Relaxed structures from a DFT study of a vacancy of O next to a vacancy of O in Ga2O3 (C2/m)

They can include metastable forms and reference structures, such as a clean host or a free molecule. Learned potentials proposed many of the starting structures, and made any amorphous part.

A periodic cell (Ga68O100), relaxed in HSE06:
168
Lattice="-3.3507 -4.5598 -11.2842 -1.3888 -12.1593 5.641 -10.8679 6.0797 -5.6454" pbc="T T T"
Ga -13.527 1.522 -15.272
O -13.049 -4.566 -13.495
O -13.06 -1.521 -13.488
O -13.056 1.525 -13.502
Ga -10.168 -2.987 -12.95
Ga -10.165 0.114 -12.941
O -9.208 -4.531 -12.666
O -9.205 -1.448 -12.661
Ga -13.436 -6.072 -12.356
Ga -13.377 -3.047 -12.325
Ga -13.376 0.008 -12.331
O -5.401 -4.559 -11.651
O -11.527 -6.128 -11.65
O -11.502 -3.054 -11.644
O -11.504 0.01 -11.646
O -13.66 -7.599 -10.94
O -7.439 -6.088 -10.929
O -13.55 -4.589 -10.919
O -7.454 -3.05 -10.927
O -13.547 -1.533 -10.914
Ga -11.864 -7.598 -10.287
Ga -11.652 -10.597 -10.229
Ga -5.57 -6.079 -10.237
Ga -11.647 -4.6 -10.226
Ga -5.582 -3.048 -10.242
Ga -11.661 -1.548 -10.226
Ga -11.661 1.517 -10.248
O -3.645 -6.077 -9.915
O -9.742 -4.704 -9.926
O -9.753 -1.592 -9.912
O -9.75 1.491 -9.907
Ga -8.862 -8.856 -9.662
Ga -8.864 -6.351 -9.661
Ga -8.793 -3.154 -9.632
Ga -8.79 -0.054 -9.623
O -11.992 -12.105 -9.081
O -11.943 -9.058 -9.092
O -5.879 -7.601 -9.066
O -11.947 -6.139 -9.089
O -5.902 -4.565 -9.071
O -11.988 -3.091 -9.077
O -5.898 -1.519 -9.085
O -11.99 -0.022 -9.082
O -11.997 3.029 -9.076
O -8.359 -12.109 -7.855
O -8.355 -3.094 -7.851
O -8.4 -9.061 -7.843
O -8.404 -6.142 -7.84
O -8.336 -0.033 -7.846
Ga -5.449 -10.637 -7.305
Ga -11.483 -8.849 -7.271
Ga -5.356 -7.603 -7.314
Ga -11.485 -6.343 -7.27
Ga -5.431 -4.562 -7.301
Ga -11.557 -3.148 -7.294
Ga -5.437 -1.525 -7.307
Ga -11.552 -0.048 -7.301
Ga -11.547 3.016 -7.3
O -4.471 -12.161 -7.02
O -10.605 -10.496 -7.006
O -4.419 -9.142 -7.007
O -4.417 -6.068 -7.009
O -10.604 -4.698 -7.002
O -4.445 -3.042 -7.013
O -10.587 -1.59 -7.011
O -10.569 1.487 -7.008
O -10.569 4.552 -7.025
Ga -8.685 -13.651 -6.706
Ga -8.7 -10.599 -6.706
Ga -8.695 -4.603 -6.703
Ga -2.52 -3.04 -6.691
Ga -8.676 -1.556 -6.7
Ga -8.66 1.504 -6.694
Ga -8.483 -7.601 -6.646
O -6.8 -13.667 -6.018
O -6.797 -10.61 -6.013
O -12.907 -9.112 -6.003
O -6.687 -7.6 -5.992
O -12.914 -6.089 -6.003
O -6.784 -4.587 -6.01
O -6.786 -1.538 -6.014
O -6.781 1.524 -6.011
O -8.845 -12.146 -5.288
O -8.819 -9.072 -5.282
O -8.814 -6.126 -5.28
O -2.689 -4.561 -5.277
O -8.835 -3.064 -5.283
O -2.719 -1.521 -5.282
O -8.826 -0.005 -5.277
O -8.821 3.057 -5.274
Ga -6.969 -12.153 -4.607
Ga -6.91 -9.127 -4.576
Ga -13.086 -7.611 -4.611
Ga -6.905 -6.063 -4.574
Ga -6.945 -3.036 -4.61
Ga -6.947 0.016 -4.594
Ga -6.931 3.076 -4.589
O -11.139 -7.615 -4.357
O -5.062 -15.211 -4.277
O -5.06 -12.137 -4.28
O -5.008 -9.118 -4.266
O -5.005 -6.069 -4.265
O -11.153 -4.571 -4.267
O -5.038 -3.032 -4.264
O -11.158 -1.519 -4.268
O -5.038 0.032 -4.28
O -11.158 1.524 -4.266
Ga -4.123 -13.676 -3.972
Ga -4.029 -10.642 -3.982
Ga -10.17 -9.137 -3.983
Ga -4.022 -7.593 -3.972
Ga -10.174 -6.096 -3.991
Ga -4.026 -4.541 -3.98
Ga -10.178 -3.044 -3.987
Ga -4.06 -1.497 -3.989
Ga -10.173 0.004 -3.985
Ga -10.17 3.045 -3.982
O -7.297 -10.634 -3.437
O -7.258 -7.595 -3.441
O -7.279 -4.549 -3.432
O -7.275 -1.516 -3.44
O -7.271 1.552 -3.442
O -3.599 -13.678 -2.221
O -3.587 -10.64 -2.208
O -9.721 -9.124 -2.208
O -3.584 -7.592 -2.196
O -9.717 -6.091 -2.215
O -3.589 -4.545 -2.204
O -9.738 -3.045 -2.207
O -3.61 -1.509 -2.213
O -3.617 1.542 -2.207
Ga -6.823 -10.643 -1.662
Ga -6.818 -7.596 -1.66
Ga -6.822 -4.544 -1.657
Ga -6.826 -1.502 -1.664
O -5.838 -12.164 -1.382
O -5.838 -9.121 -1.38
O -5.842 -6.068 -1.381
O -11.991 -4.57 -1.383
O -5.857 -3.024 -1.291
Ga -10.091 -4.576 -1.074
Ga -3.916 -12.158 -1.047
Ga -3.925 -9.118 -1.045
Ga -10.05 -7.603 -1.038
Ga -3.926 -6.062 -1.032
Ga -3.91 -3.029 -1.037
Ga -3.946 0.003 -1.041
O -2.037 -9.136 -0.361
O -8.161 -7.575 -0.365
O -2.027 -6.088 -0.361
O -8.182 -4.514 -0.368
O -2.02 -3.039 -0.361
O -4.101 -10.632 0.358
O -4.091 -7.584 0.359
O -10.212 -6.053 0.362
O -4.082 -4.551 0.355
Ga -2.202 -10.657 1.03
Ga -2.203 -7.602 1.042
Ga -2.212 -4.561 1.045
O -6.409 -9.05 1.363
O -6.391 -5.942 1.354
Ga -5.439 -7.492 1.646
Ga -5.444 -10.592 1.653
O -2.539 -12.175 2.202
O -2.544 -9.128 2.193
O -2.541 -6.079 2.206
Ga -2.102 -12.178 3.978
Ga -2.106 -9.126 3.969

A periodic cell (Ga68O100, charge +2), relaxed in HSE06:
168
Lattice="-3.3507 -4.5598 -11.2842 -1.3888 -12.1593 5.641 -10.8679 6.0797 -5.6454" pbc="T T T"
Ga -13.527 -1.511 -15.268
Ga -13.514 1.518 -15.267
O -13.093 -4.557 -13.476
O -13.06 -1.517 -13.491
O -13.048 1.515 -13.492
Ga -10.173 -3.056 -12.908
Ga -10.173 0.002 -12.946
O -9.204 -1.527 -12.638
O -9.218 -4.594 -12.472
Ga -13.452 -3.016 -12.359
Ga -13.474 -6.078 -12.333
Ga -13.399 -0.001 -12.33
O -5.362 -4.562 -11.663
O -11.515 -6.024 -11.607
O -11.535 -3.095 -11.617
O -11.506 -0.03 -11.639
O -7.426 -6.079 -11.016
O -13.567 -7.568 -10.911
O -13.691 -4.563 -10.933
O -7.433 -3.066 -10.927
O -13.558 -1.549 -10.922
Ga -5.556 -6.083 -10.259
Ga -11.927 -4.546 -10.267
Ga -11.646 -10.61 -10.244
Ga -11.664 -7.569 -10.242
Ga -5.562 -3.055 -10.243
Ga -11.645 -1.543 -10.242
Ga -11.675 1.492 -10.231
Ga -8.991 -5.706 -10.093
O -9.719 -7.4 -9.878
O -3.647 -6.073 -9.907
O -9.733 -1.67 -9.882
O -9.772 1.445 -9.902
Ga -8.766 -8.982 -9.614
Ga -8.749 -3.241 -9.578
Ga -8.793 -0.1 -9.621
O -11.995 -12.125 -9.083
O -11.976 -9.073 -9.09
O -5.952 -7.576 -9.088
O -11.983 -6.026 -9.085
O -5.944 -4.585 -9.083
O -11.965 -3.086 -9.08
O -5.921 -1.55 -9.067
O -12 -0.041 -9.078
O -11.983 3.026 -9.084
O -8.334 -12.176 -7.86
O -8.364 -9.081 -7.814
O -8.342 -3.061 -7.783
O -8.321 0.005 -7.849
Ga -5.468 -13.685 -7.308
Ga -5.477 -10.631 -7.311
Ga -11.556 -9.115 -7.312
Ga -5.456 -7.589 -7.327
Ga -11.56 -6.069 -7.302
Ga -5.428 -4.562 -7.324
Ga -11.547 -3.041 -7.294
Ga -5.442 -1.534 -7.3
Ga -11.569 -0.002 -7.296
Ga -11.553 3.041 -7.299
O -10.536 -7.575 -7.059
O -10.501 -4.574 -7.099
O -4.494 -12.156 -7.025
O -10.574 -10.634 -7.005
O -4.489 -9.108 -7.02
O -4.451 -6.084 -7.013
O -4.446 -3.051 -7.012
O -10.572 -1.522 -6.995
O -10.575 1.516 -7.005
O -10.551 4.558 -7.021
Ga -8.685 -13.7 -6.682
Ga -8.67 -10.692 -6.708
Ga -2.522 -3.042 -6.698
Ga -8.661 -1.466 -6.689
Ga -8.67 1.527 -6.67
Ga -8.75 -7.778 -6.469
Ga -8.73 -4.376 -6.45
O -6.854 -7.533 -6.076
O -6.829 -4.609 -6.064
O -6.797 -13.693 -6.007
O -6.811 -10.625 -5.998
O -12.886 -9.117 -6.014
O -12.891 -6.073 -6.022
O -6.784 -1.531 -5.99
O -6.78 1.52 -5.982
O -8.875 -6.073 -5.391
O -8.844 -12.188 -5.283
O -2.683 -4.568 -5.279
O -2.684 -1.522 -5.294
O -8.834 0.016 -5.267
O -8.816 3.05 -5.258
O -8.853 -9.177 -5.199
O -8.841 -2.98 -5.184
Ga -6.979 -12.196 -4.585
Ga -13.062 -7.613 -4.602
Ga -6.908 -6.081 -4.634
Ga -6.918 -2.995 -4.554
Ga -6.94 0.032 -4.592
Ga -6.937 3.058 -4.572
Ga -6.959 -9.165 -4.54
O -5.04 -15.212 -4.268
O -5.076 -12.188 -4.274
O -5.068 -9.097 -4.285
O -11.13 -7.624 -4.305
O -5.019 -6.08 -4.296
O -11.134 -4.555 -4.322
O -5.026 -3.039 -4.29
O -11.185 -1.498 -4.258
O -5.036 0.014 -4.255
O -11.179 1.536 -4.256
Ga -4.059 -13.689 -3.982
Ga -4.155 -10.648 -3.962
Ga -4.035 -7.6 -3.986
Ga -10.186 -6.088 -3.977
Ga -4.032 -4.559 -3.992
Ga -4.038 -1.508 -4.018
Ga -10.188 0.018 -3.976
Ga -10.229 -9.181 -3.918
Ga -10.228 -3.013 -3.919
O -7.303 -7.587 -3.475
O -7.28 -4.562 -3.477
O -7.282 -10.673 -3.414
O -7.284 -1.484 -3.429
O -7.257 1.523 -3.401
O -3.581 -1.523 -2.251
O -3.575 -13.679 -2.215
O -3.602 -10.643 -2.221
O -9.704 -9.122 -2.179
O -3.582 -7.606 -2.215
O -9.701 -6.065 -2.217
O -3.591 -4.562 -2.217
O -9.703 -3.019 -2.177
O -3.612 1.518 -2.222
Ga -6.837 -7.602 -1.686
Ga -6.829 -4.567 -1.687
Ga -6.859 -1.522 -1.674
Ga -6.83 -10.655 -1.636
O -5.842 -12.176 -1.359
O -5.848 -9.122 -1.401
O -5.844 -6.084 -1.402
O -11.952 -4.543 -1.389
O -5.862 -3.033 -1.386
Ga -3.926 -12.164 -1.055
Ga -3.933 -9.12 -1.055
Ga -3.935 -6.08 -1.053
Ga -3.923 -3.039 -1.078
Ga -3.866 -0.007 -1.098
Ga -10.037 -7.587 -1.033
Ga -10.05 -4.552 -1.028
O -2.029 -9.136 -0.377
O -8.157 -7.575 -0.367
O -2.051 -6.074 -0.362
O -8.151 -4.52 -0.364
O -2.033 -3.035 -0.369
O -4.091 -10.641 0.349
O -4.096 -7.597 0.347
O -4.104 -4.527 0.348
O -10.202 -6.054 0.363
Ga -2.206 -10.639 1.037
Ga -2.225 -7.585 1.048
Ga -2.223 -4.548 1.038
O -6.415 -9.081 1.356
O -6.386 -5.984 1.378
Ga -5.44 -10.61 1.639
Ga -5.44 -7.542 1.645
O -2.503 -12.164 2.194
O -2.537 -9.125 2.191
O -2.584 -6.063 2.201
Ga -2.051 -12.158 3.974

A periodic cell (Ga68O100, charge +3, net moment 1 μB), relaxed in HSE06:
168
Lattice="-3.3507 -4.5598 -11.2842 -1.3888 -12.1593 5.641 -10.8679 6.0797 -5.6454" pbc="T T T"
Ga -13.493 1.54 -15.283
O -13.066 -4.558 -13.453
O -13.047 -1.493 -13.507
O -13.023 1.55 -13.507
Ga -10.134 -3.026 -12.989
Ga -10.172 0.014 -12.95
O -9.179 -1.506 -12.667
O -9.181 -4.558 -12.628
Ga -13.414 -2.992 -12.376
Ga -13.384 0.02 -12.351
Ga -13.433 -6.071 -12.3
O -5.365 -4.546 -11.669
O -11.501 -3.016 -11.702
O -11.476 -6.085 -11.566
O -11.514 0.001 -11.645
O -7.382 -6.07 -10.983
O -13.522 -7.551 -10.867
O -13.516 -4.622 -10.851
O -7.451 -3.062 -10.928
O -13.549 -1.543 -10.931
Ga -11.63 -7.754 -10.44
Ga -11.629 -4.426 -10.423
Ga -11.675 -10.688 -10.247
Ga -5.501 -6.064 -10.248
Ga -5.554 -3.038 -10.24
Ga -11.683 -1.504 -10.226
Ga -11.683 1.47 -10.233
O -9.796 -7.574 -9.871
O -3.612 -6.058 -9.927
O -9.791 -4.596 -9.866
O -9.776 -1.536 -9.913
O -9.786 1.508 -9.905
Ga -8.685 -6.087 -9.757
Ga -8.772 -9.133 -9.608
Ga -8.767 -3.036 -9.607
Ga -8.788 -0.01 -9.616
O -12.02 -12.174 -9.088
O -12 -9.101 -9.12
O -5.921 -7.551 -9.067
O -5.901 -4.562 -9.084
O -12.001 -3.084 -9.098
O -5.936 -1.533 -9.087
O -12.041 -0.023 -9.065
O -12.072 2.952 -9.013
Ga -10.738 -6.08 -7.953
O -8.651 -6.083 -7.892
O -8.34 -12.15 -7.846
O -8.335 -9.116 -7.837
O -8.34 -3.047 -7.829
O -8.338 -0.019 -7.838
Ga -5.452 -10.613 -7.283
Ga -11.605 -9.089 -7.318
Ga -5.416 -7.576 -7.304
Ga -5.404 -4.545 -7.314
Ga -11.608 -3.087 -7.299
Ga -5.518 -1.551 -7.317
Ga -11.575 -0.031 -7.289
Ga -5.438 -13.644 -7.232
Ga -11.543 3.003 -7.249
O -10.578 4.549 -7.057
O -4.458 -12.128 -6.961
O -10.606 -10.607 -7.023
O -4.446 -9.103 -6.993
O -10.608 -7.597 -6.963
O -4.419 -6.062 -7.023
O -4.429 -3.01 -7.021
O -10.615 -1.564 -7.001
O -10.577 1.481 -6.991
O -10.607 -4.576 -6.943
Ga -8.669 -13.668 -6.69
Ga -8.688 -10.647 -6.686
Ga -2.515 -3.035 -6.698
Ga -8.707 -1.518 -6.675
Ga -8.677 1.507 -6.688
Ga -8.664 -7.657 -6.621
Ga -8.66 -4.51 -6.613
O -6.794 -13.675 -5.978
O -6.79 -10.629 -5.99
O -12.917 -9.087 -5.978
O -6.783 -7.574 -6.029
O -6.777 -4.579 -6.041
O -6.808 -1.543 -5.986
O -6.804 1.517 -6.002
O -8.846 -12.154 -5.282
O -8.834 -9.116 -5.269
O -8.832 -6.081 -5.286
O -2.688 -4.545 -5.291
O -2.622 -1.428 -5.282
O -8.846 -0.016 -5.263
O -8.831 3.047 -5.3
O -8.837 -3.047 -5.248
Ga -6.961 -12.159 -4.585
Ga -6.928 -9.135 -4.588
Ga -6.921 -6.093 -4.603
Ga -6.925 -3.032 -4.593
Ga -6.958 -0.009 -4.599
Ga -6.941 3.029 -4.612
Ga -13.095 -7.75 -4.445
O -5.015 -15.181 -4.262
O -5.01 -9.14 -4.253
O -11.2 -7.618 -4.308
O -5.008 -6.093 -4.283
O -11.195 -4.539 -4.276
O -5.002 -3.035 -4.29
O -5.029 -0.003 -4.29
O -5.04 -12.163 -4.224
O -11.177 -1.507 -4.235
O -11.166 1.538 -4.239
Ga -4.032 -13.67 -3.952
Ga -10.183 -9.134 -3.986
Ga -4.023 -7.612 -3.981
Ga -10.217 -6.084 -4.035
Ga -4.029 -4.57 -3.992
Ga -10.182 -3.022 -3.96
Ga -4.035 -1.511 -3.997
Ga -10.179 0.013 -3.956
Ga -10.155 3.052 -3.996
Ga -4.033 -10.653 -3.95
O -7.244 -4.562 -3.464
O -7.281 1.514 -3.454
O -7.313 -10.638 -3.444
O -7.253 -7.611 -3.446
O -7.277 -1.525 -3.421
O -9.744 -6.1 -2.259
O -3.531 -13.617 -2.169
O -3.535 -10.703 -2.163
O -9.722 -9.136 -2.219
O -3.55 -7.625 -2.204
O -3.591 -4.573 -2.21
O -9.726 -3.03 -2.177
O -3.552 -1.514 -2.233
O -3.564 1.529 -2.225
Ga -6.893 -10.617 -1.676
Ga -6.798 -7.619 -1.669
Ga -6.757 -4.579 -1.71
Ga -6.801 -1.52 -1.665
O -5.949 -12.168 -1.383
O -5.817 -9.155 -1.376
O -5.809 -6.103 -1.379
O -11.971 -4.544 -1.396
O -5.826 -3.038 -1.339
Ga -4.134 -12.16 -1.079
Ga -10.043 -7.617 -1.077
Ga -10.061 -4.603 -1.112
Ga -3.89 -3.051 -1.082
Ga -3.895 0.017 -1.08
Ga -3.909 -9.123 -1.046
Ga -3.911 -6.092 -1.047
O -8.157 -7.608 -0.384
O -8.148 -4.595 -0.445
O -2.052 -9.156 -0.318
O -2.048 -6.076 -0.343
O -2.029 -3.042 -0.341
O -10.2 -6.061 0.327
O -4.016 -10.731 0.366
O -4.084 -7.614 0.367
O -4.096 -4.538 0.371
Ga -2.213 -7.532 1.07
Ga -2.214 -4.528 1.073
Ga -2.228 -10.481 1.207
O -6.404 -9.131 1.344
O -6.419 -6.078 1.358
Ga -5.432 -10.648 1.648
Ga -5.433 -7.603 1.663
O -2.457 -12.155 2.123
O -2.56 -6.038 2.229
O -2.592 -9.026 2.285
Ga -2.066 -12.16 3.961

A periodic cell (Ga68O100, charge +4), relaxed in HSE06:
168
Lattice="-3.3507 -4.5598 -11.2842 -1.3888 -12.1593 5.641 -10.8679 6.0797 -5.6454" pbc="T T T"
Ga -13.492 1.511 -15.284
O -13.076 -4.604 -13.457
O -13.044 -1.538 -13.487
O -13.05 1.498 -13.505
Ga -10.212 -3.153 -12.896
Ga -10.176 -0.068 -12.928
O -9.222 -1.614 -12.626
O -9.217 -4.713 -12.472
Ga -13.641 -6.071 -12.379
Ga -13.409 -3.036 -12.346
Ga -13.395 -0.009 -12.337
O -5.328 -4.582 -11.68
O -11.548 -3.11 -11.599
O -11.518 -0.015 -11.632
O -7.381 -6.08 -11.038
O -13.516 -7.513 -10.933
O -13.538 -4.65 -10.925
O -7.45 -3.103 -10.899
O -13.564 -1.538 -10.925
Ga -9.184 -6.077 -10.793
Ga -11.652 -10.706 -10.232
Ga -5.509 -6.088 -10.218
Ga -5.537 -3.045 -10.225
Ga -11.689 -1.463 -10.22
Ga -11.691 1.539 -10.222
Ga -11.773 -7.761 -10.069
Ga -11.794 -4.406 -10.059
O -9.86 -7.546 -9.934
O -3.61 -6.088 -9.922
O -9.878 -4.623 -9.923
O -9.783 -1.573 -9.88
O -9.785 1.507 -9.894
Ga -8.786 -9.051 -9.609
Ga -8.807 -3.121 -9.616
Ga -8.809 -0.03 -9.629
O -12.021 -6.087 -9.153
O -11.998 -12.2 -9.066
O -5.903 -7.589 -9.086
O -5.883 -4.575 -9.085
O -5.89 -1.54 -9.08
O -12.041 0.032 -9.062
O -12.022 3.089 -9.081
O -12.057 -9.227 -9.004
O -12.098 -2.944 -8.995
O -8.33 -12.204 -7.853
O -8.318 0.021 -7.863
O -8.363 -9.105 -7.822
O -8.374 -3.081 -7.833
Ga -11.537 -6.089 -7.353
Ga -5.52 -10.607 -7.314
Ga -11.51 -9.178 -7.254
Ga -5.42 -7.598 -7.315
Ga -5.398 -4.549 -7.318
Ga -5.413 -1.517 -7.325
Ga -11.583 0.026 -7.287
Ga -11.502 3.061 -7.318
Ga -11.572 -3.003 -7.24
O -10.52 -7.602 -7.098
O -10.555 -4.559 -7.1
O -4.591 -12.164 -7.023
O -10.557 -10.706 -6.986
O -4.461 -9.134 -7.009
O -4.439 -6.08 -7.012
O -4.425 -3.031 -6.976
O -10.582 -1.493 -6.984
O -10.563 1.529 -7.01
O -10.505 4.572 -7.038
Ga -2.477 -3.053 -6.76
Ga -8.708 -13.703 -6.678
Ga -8.665 -10.711 -6.702
Ga -8.676 -1.467 -6.739
Ga -8.665 1.532 -6.681
Ga -8.722 -7.78 -6.489
Ga -8.764 -4.385 -6.501
O -6.835 -7.526 -6.083
O -12.854 -6.065 -6.051
O -6.82 -4.563 -6.063
O -6.79 -1.54 -6.065
O -6.822 -13.726 -5.997
O -6.822 -10.626 -5.99
O -12.863 -9.124 -6.004
O -6.759 1.494 -5.986
O -8.858 -6.055 -5.422
O -2.581 -1.515 -5.395
O -8.847 -12.197 -5.278
O -2.689 -4.531 -5.284
O -8.845 -0.001 -5.288
O -8.792 3.022 -5.26
O -8.834 -9.166 -5.206
O -8.867 -2.987 -5.227
Ga -6.949 -3.03 -4.678
Ga -6.977 0.009 -4.678
Ga -6.973 -12.18 -4.588
Ga -12.986 -7.593 -4.634
Ga -6.898 -6.067 -4.624
Ga -6.931 2.998 -4.554
Ga -6.935 -9.158 -4.533
O -5.008 -15.208 -4.29
O -5.054 -12.164 -4.299
O -5.029 -9.113 -4.307
O -11.092 -7.603 -4.317
O -5.013 -6.064 -4.302
O -11.135 -4.545 -4.301
O -5.026 -2.986 -4.2
O -11.199 -1.502 -4.231
Ga -3.877 -1.523 -4.197
O -5.032 -0.071 -4.178
O -11.158 1.518 -4.248
Ga -4.06 -13.671 -4.015
Ga -4.081 -10.647 -3.998
Ga -4.035 -7.593 -3.983
Ga -10.155 -6.063 -3.995
Ga -4.024 -4.555 -3.992
Ga -10.173 -0.001 -3.973
Ga -10.148 3.031 -3.981
Ga -10.188 -9.154 -3.915
Ga -10.216 -3.006 -3.919
O -7.274 -7.573 -3.477
O -7.242 -4.517 -3.463
O -7.238 -1.521 -3.521
O -7.27 -10.668 -3.414
O -7.238 1.444 -3.401
Ga -5.813 -1.511 -2.447
O -3.539 -13.676 -2.264
O -3.827 -1.526 -2.311
O -3.571 -10.62 -2.241
O -9.671 -9.117 -2.178
O -3.618 -7.583 -2.205
O -9.662 -6.052 -2.235
O -3.605 -4.554 -2.209
O -9.7 -2.978 -2.16
O -3.609 1.497 -2.209
Ga -6.817 -7.553 -1.682
Ga -6.852 -4.465 -1.656
Ga -6.804 -10.64 -1.642
O -5.846 -9.095 -1.402
O -5.867 -6.004 -1.383
O -11.936 -4.525 -1.395
O -5.815 -12.167 -1.335
O -5.861 -2.907 -1.223
Ga -3.877 -12.143 -1.117
Ga -3.943 -9.108 -1.058
Ga -10.028 -4.556 -1.061
Ga -10 -7.587 -1.042
Ga -3.957 -6.084 -1.04
Ga -3.806 -3.107 -1.02
Ga -3.794 0.05 -1.017
O -8.141 -7.583 -0.361
O -2.062 -6.058 -0.351
O -1.99 -3.015 -0.385
O -2.057 -9.119 -0.345
O -8.173 -4.495 -0.338
O -4.096 -10.672 0.34
O -10.184 -6.06 0.347
O -4.112 -7.591 0.351
O -4.096 -4.513 0.373
Ga -2.208 -10.64 1.027
Ga -2.242 -7.592 1.059
Ga -2.193 -4.57 1.065
O -6.411 -9.135 1.364
O -6.405 -6.041 1.393
Ga -5.427 -10.65 1.647
Ga -5.445 -7.592 1.656
O -2.519 -12.175 2.185
O -2.579 -9.141 2.187
O -2.607 -6.067 2.203
Ga -2.004 -12.152 3.954
Ga -2.178 -9.156 3.962

A periodic cell (Ga68O100, charge +2), relaxed in HSE06:
168
Lattice="-3.3507 -4.5598 -11.2842 -1.3888 -12.1593 5.641 -10.8679 6.0797 -5.6454" pbc="T T T"
Ga -13.499 1.537 -15.281
O -13.063 -4.556 -13.464
O -13.045 -1.506 -13.497
O -13.034 1.542 -13.504
Ga -10.153 -3.03 -12.968
Ga -10.17 0.022 -12.951
O -9.173 -4.555 -12.664
O -9.185 -1.506 -12.669
Ga -13.412 -6.073 -12.313
Ga -13.406 -3.013 -12.349
Ga -13.391 0.01 -12.346
O -5.362 -4.544 -11.668
O -11.503 -3.044 -11.667
O -11.488 -6.086 -11.611
O -11.513 0.001 -11.647
O -7.395 -6.07 -10.957
O -13.533 -7.56 -10.883
O -13.529 -4.604 -10.869
O -7.436 -3.046 -10.937
O -13.552 -1.535 -10.927
Ga -11.633 -7.686 -10.361
Ga -11.634 -4.496 -10.338
Ga -11.673 -10.665 -10.245
Ga -5.518 -6.065 -10.237
Ga -5.544 -3.031 -10.244
Ga -11.677 -1.527 -10.225
Ga -11.679 1.462 -10.235
O -9.753 -7.586 -9.912
O -3.615 -6.062 -9.927
O -9.747 -4.582 -9.911
O -9.768 -1.533 -9.916
O -9.782 1.51 -9.904
Ga -8.695 -6.085 -9.667
Ga -8.768 -9.129 -9.62
Ga -8.762 -3.04 -9.62
Ga -8.784 -0.009 -9.616
O -12.015 -12.167 -9.09
O -12.006 -9.11 -9.105
O -5.893 -7.568 -9.069
O -5.875 -4.547 -9.085
O -12.008 -3.071 -9.083
O -5.93 -1.525 -9.091
O -12.03 -0.03 -9.069
O -12.066 2.949 -9.016
Ga -11.257 -6.083 -8.069
O -8.357 -6.083 -7.868
O -8.343 -12.146 -7.844
O -8.341 -9.107 -7.844
O -8.34 -3.057 -7.84
O -8.336 -0.022 -7.838
Ga -5.442 -10.613 -7.284
Ga -11.571 -9.061 -7.31
Ga -5.43 -7.579 -7.295
Ga -5.418 -4.547 -7.304
Ga -11.571 -3.118 -7.292
Ga -5.516 -1.551 -7.32
Ga -11.568 -0.045 -7.294
Ga -5.428 -13.643 -7.235
Ga -11.546 2.997 -7.249
O -10.62 -7.516 -7.05
O -10.579 4.545 -7.062
O -4.447 -12.128 -6.966
O -10.602 -10.6 -7.016
O -4.443 -9.101 -6.992
O -4.427 -6.064 -7.018
O -10.616 -4.659 -7.035
O -4.429 -3.01 -7.021
O -10.605 -1.576 -6.998
O -10.577 1.474 -6.995
Ga -8.669 -13.667 -6.691
Ga -8.685 -10.627 -6.689
Ga -8.689 -7.593 -6.685
Ga -8.682 -4.574 -6.682
Ga -2.514 -3.04 -6.698
Ga -8.698 -1.539 -6.679
Ga -8.678 1.504 -6.686
O -6.785 -13.665 -5.982
O -6.787 -10.627 -5.997
O -12.909 -9.078 -5.983
O -6.778 -7.592 -6.006
O -6.772 -4.561 -6.017
O -6.807 -1.542 -5.994
O -6.804 1.523 -6.003
O -8.843 -12.149 -5.283
O -8.846 -9.097 -5.293
O -8.831 -6.081 -5.284
O -2.686 -4.544 -5.287
O -8.847 -3.064 -5.276
O -2.624 -1.428 -5.278
O -8.841 -0.016 -5.267
O -8.833 3.048 -5.295
Ga -6.96 -12.148 -4.59
Ga -6.937 -9.11 -4.61
Ga -6.931 -6.087 -4.603
Ga -6.936 -3.05 -4.607
Ga -6.958 -0.012 -4.596
Ga -6.944 3.033 -4.607
Ga -13.092 -7.753 -4.448
O -5.008 -15.175 -4.265
O -11.196 -7.617 -4.323
O -5.011 -6.086 -4.274
O -11.195 -4.542 -4.302
O -5.002 -3.033 -4.291
O -5.026 -0.004 -4.299
O -11.157 1.532 -4.251
O -5.04 -12.157 -4.223
O -5.014 -9.134 -4.245
O -11.172 -1.511 -4.241
Ga -4.026 -13.663 -3.957
Ga -4.031 -10.647 -3.955
Ga -10.173 -9.131 -3.994
Ga -4.027 -7.606 -3.98
Ga -10.213 -6.083 -4.039
Ga -4.03 -4.564 -3.985
Ga -10.173 -3.03 -3.976
Ga -4.038 -1.512 -3.987
Ga -10.174 0.009 -3.962
Ga -10.157 3.05 -3.985
O -7.317 -10.622 -3.454
O -7.262 -7.604 -3.437
O -7.257 -4.562 -3.45
O -7.277 -1.532 -3.434
O -7.278 1.515 -3.448
O -9.751 -6.092 -2.257
O -3.543 -13.615 -2.165
O -3.547 -10.701 -2.16
O -9.727 -9.134 -2.22
O -3.559 -7.617 -2.202
O -3.58 -4.565 -2.207
O -9.73 -3.036 -2.193
O -3.544 -1.511 -2.226
O -3.557 1.527 -2.222
Ga -6.898 -10.606 -1.684
Ga -6.797 -7.61 -1.666
Ga -6.777 -4.568 -1.69
Ga -6.8 -1.519 -1.67
O -5.958 -12.16 -1.389
O -5.818 -9.148 -1.372
O -5.813 -6.091 -1.373
O -11.969 -4.547 -1.401
O -5.816 -3.036 -1.367
Ga -4.147 -12.158 -1.072
Ga -10.044 -7.611 -1.076
Ga -10.051 -4.588 -1.092
Ga -3.898 -3.042 -1.063
Ga -3.903 0.012 -1.061
Ga -3.904 -9.117 -1.048
Ga -3.911 -6.081 -1.047
O -8.159 -7.603 -0.383
O -8.151 -4.567 -0.411
O -2.043 -9.166 -0.324
O -2.039 -6.086 -0.348
O -2.028 -3.043 -0.341
O -10.205 -6.065 0.33
O -4.018 -10.731 0.37
O -4.079 -7.62 0.369
O -4.081 -4.554 0.365
Ga -2.206 -7.536 1.065
Ga -2.204 -4.532 1.07
Ga -2.227 -10.483 1.204
O -6.403 -9.131 1.345
O -6.414 -6.081 1.357
Ga -5.435 -10.649 1.656
Ga -5.431 -7.603 1.663
O -2.451 -12.158 2.121
O -2.551 -6.044 2.227
O -2.586 -9.027 2.282
Ga -2.067 -12.162 3.962
